Relaxed structures from a DFT study of a free-standing (111) film of 5 cation layers cut from monoclinic (P21/c) HfO2; with 3 H2O taken up on each face per 49 Å² cell

They can include metastable forms, forms that only their symmetry keeps from distorting, and reference structures, such as a clean host or a free molecule. Many lattices were held, and may come from another functional. Learned potentials proposed many of the starting structures, and made any amorphous part.

A film (12 H, 20 Hf and 46 O atoms), relaxed in r2SCAN+rVV10:
78
Lattice="7.2621 0 0 -3.1046 6.6914 0 0 0 30" pbc="T T F"
H 2.462 2.671 6.977
H 3.353 5.024 7.017
H 0.874 2.824 7.072
O 1.639 2.193 7.156
H -1.365 3.721 7.248
O 3.979 4.5 7.529
O -0.529 3.509 7.69
H -2.026 5.655 7.755
H -0.53 2.048 8.143
O -1.255 6.098 8.19
O 1.643 5.429 8.537
O -0.394 1.139 8.582
O 3.585 2.001 8.897
Hf 1.719 1.169 9.22
Hf 5.035 0.579 9.4
Hf 3.223 4.161 9.446
Hf -0.144 4.666 9.392
O 1.309 3.181 9.833
O 5.207 4.208 10.029
O 0.056 6.593 10.304
O 3.046 5.905 10.559
O 5.487 1.627 11.071
O 1.087 0.98 11.229
O 3.273 3.318 11.467
O -0.098 4.36 11.632
Hf 5.247 3.414 11.998
Hf 1.393 2.925 12.102
Hf 6.519 0.245 12.288
Hf -0.468 6.438 12.355
O -2.35 5.485 12.712
O 1.508 6.516 12.885
O -0.447 2.21 13.121
O 2.348 1.478 13.372
O 1.857 3.949 13.81
O 4.659 3.24 14.059
O -0.398 5.56 14.298
O 3.467 6.65 14.489
Hf -2.301 5.189 14.931
Hf 1.571 5.672 14.851
Hf 2.814 2.529 15.07
Hf 6.204 2.047 15.15
O 4.308 1.069 15.512
O 0.911 2.158 15.702
O 3.116 4.479 15.941
O -1.344 3.77 16.19
O -1.835 6.24 16.628
O 0.96 5.508 16.879
O 6.267 1.202 17.115
O 2.863 2.234 17.289
Hf 0.981 1.281 17.646
Hf 4.36 0.782 17.713
Hf -0.881 4.793 17.898
Hf 2.527 4.304 18.003
O 0.61 3.358 18.368
O 4.502 4.401 18.534
O 2.53 0.047 18.771
O 2.287 6.091 18.929
O 4.729 1.814 19.441
O 0.457 1.126 19.697
O 2.568 3.51 19.972
O -0.796 4.538 20.167
Hf 5.845 0.448 20.601
Hf 0.657 3.053 20.609
Hf 4.552 3.558 20.554
Hf -1.206 6.55 20.78
O 4.189 5.718 21.103
O 0.906 6.579 21.419
O 6.131 2.289 21.463
O 1.767 1.62 21.81
H 1.042 5.671 21.857
H 2.538 2.063 22.246
O 1.042 4.21 22.31
O 3.796 3.219 22.471
H 1.879 3.997 22.752
O -1.126 5.525 22.844
H -0.361 4.894 22.928
H 4.421 2.694 22.983
H -1.949 5.047 23.023

A film (12 H, 20 Hf and 46 O atoms), relaxed in r2SCAN+rVV10:
78
Lattice="7.2621 0 0 -3.1046 6.6914 0 0 0 30.6" pbc="T T F"
H 2.456 2.655 7.008
H 3.349 5.008 7.047
H 0.869 2.807 7.104
O 1.634 2.176 7.186
H -1.37 3.704 7.28
O 3.974 4.483 7.56
O -0.534 3.493 7.722
H -2.03 5.64 7.785
H -0.534 2.032 8.175
O -1.259 6.083 8.221
O -0.398 1.123 8.614
O 1.638 5.414 8.568
O 3.581 1.986 8.928
Hf 1.714 1.153 9.252
Hf 5.029 0.564 9.431
Hf -0.149 4.651 9.423
Hf 3.217 4.145 9.477
O 1.303 3.165 9.864
O 5.201 4.196 10.06
O 0.051 6.579 10.334
O 3.037 5.889 10.593
O 5.485 1.614 11.1
O 1.082 0.966 11.26
O 3.268 3.3 11.496
O -0.102 4.347 11.662
Hf 5.242 3.401 12.028
Hf 1.388 2.911 12.133
Hf 6.512 0.232 12.318
Hf -0.474 6.424 12.386
O -2.357 5.471 12.741
O 1.5 6.508 12.917
O -0.453 2.198 13.151
O 2.338 1.464 13.405
O 1.855 3.939 13.838
O 4.652 3.226 14.089
O -0.404 5.542 14.327
O 3.46 6.638 14.518
Hf 1.563 5.66 14.882
Hf -2.309 5.177 14.959
Hf 2.808 2.519 15.1
Hf 6.196 2.034 15.177
O 4.3 1.057 15.541
O 0.902 2.155 15.73
O 3.109 4.468 15.973
O -1.358 3.755 16.222
O -1.839 6.23 16.653
O 0.951 5.496 16.908
O 6.262 1.183 17.138
O 2.856 2.224 17.316
Hf 4.355 0.774 17.742
Hf 0.974 1.273 17.668
Hf -0.89 4.78 17.925
Hf 2.522 4.292 18.037
O 0.598 3.351 18.402
O 4.495 4.399 18.573
O 2.52 0.039 18.793
O 2.271 6.078 18.96
O 4.74 1.819 19.457
O 0.449 1.122 19.717
O 2.56 3.471 19.998
O -0.798 4.534 20.218
Hf 5.838 0.452 20.621
Hf 0.645 3.041 20.644
Hf 4.54 3.559 20.605
Hf -1.228 6.54 20.786
O 4.176 5.707 21.108
O 0.9 6.592 21.424
O 6.121 2.291 21.5
H 1.048 5.678 21.838
O 1.718 1.569 21.88
H 2.526 2.032 22.258
O 1.074 4.214 22.324
O 3.678 3.125 22.45
H 1.947 4.005 22.703
H -0.251 4.933 22.942
O -1.095 5.467 22.874
H 4.35 2.865 23.086
H -1.104 6.108 23.592

A film (12 H, 20 Hf and 46 O atoms), relaxed in r2SCAN+rVV10:
78
Lattice="7.2621 0 0 -3.1046 6.6914 0 0 0 30.2" pbc="T T F"
H -0.609 4.202 6.993
H 2.482 2.78 7.223
H 0.908 2.866 7.331
O 1.686 2.235 7.361
H 4.651 3.747 7.582
O -0.453 3.625 7.746
O 3.897 4.339 7.707
H -2.121 5.703 7.931
H -0.562 1.994 8.153
O -1.334 6.102 8.368
O -0.43 1.207 8.732
O 1.626 5.443 8.746
O 3.573 1.987 9.116
Hf 1.709 1.189 9.395
Hf 5.025 0.582 9.585
Hf 3.195 4.176 9.621
Hf -0.169 4.671 9.569
O 1.284 3.187 10.015
O 5.209 4.162 10.192
O 0.027 6.574 10.472
O 3.11 5.947 10.703
O 5.444 1.614 11.278
O 1.083 0.996 11.409
O 3.252 3.362 11.65
O -0.113 4.357 11.818
Hf 5.234 3.415 12.174
Hf 1.384 2.929 12.285
Hf 6.516 0.247 12.469
Hf -0.473 6.437 12.535
O -2.351 5.489 12.89
O 1.511 6.477 13.051
O -0.452 2.203 13.303
O 2.365 1.484 13.541
O 1.834 3.936 14.008
O 4.655 3.241 14.24
O -0.405 5.576 14.485
O 3.46 6.643 14.67
Hf 1.568 5.666 15.032
Hf -2.304 5.186 15.112
Hf 6.202 2.043 15.332
Hf 2.812 2.524 15.252
O 4.309 1.065 15.69
O 0.912 2.136 15.881
O 3.114 4.471 16.125
O -1.336 3.768 16.366
O -1.846 6.229 16.818
O 0.958 5.504 17.062
O 6.264 1.204 17.3
O 2.861 2.225 17.472
Hf 0.979 1.272 17.829
Hf 4.36 0.775 17.895
Hf -0.882 4.785 18.081
Hf 2.527 4.296 18.186
O 0.611 3.351 18.55
O 4.503 4.384 18.715
O 2.529 0.037 18.954
O 2.293 6.085 19.108
O 4.724 1.802 19.627
O 0.457 1.118 19.881
O 2.566 3.506 20.157
O -0.797 4.528 20.351
Hf 4.552 3.548 20.738
Hf 5.845 0.439 20.784
Hf 0.656 3.044 20.792
Hf -1.206 6.541 20.963
O 4.19 5.709 21.285
O 6.131 2.28 21.647
O 0.907 6.566 21.599
O 1.768 1.612 21.993
H 1.043 5.658 22.04
H 2.539 2.055 22.429
O 1.04 4.199 22.496
O 3.795 3.21 22.655
H 1.876 3.987 22.939
O -1.126 5.519 23.03
H -0.362 4.887 23.113
H 4.421 2.686 23.167
H -1.95 5.041 23.207
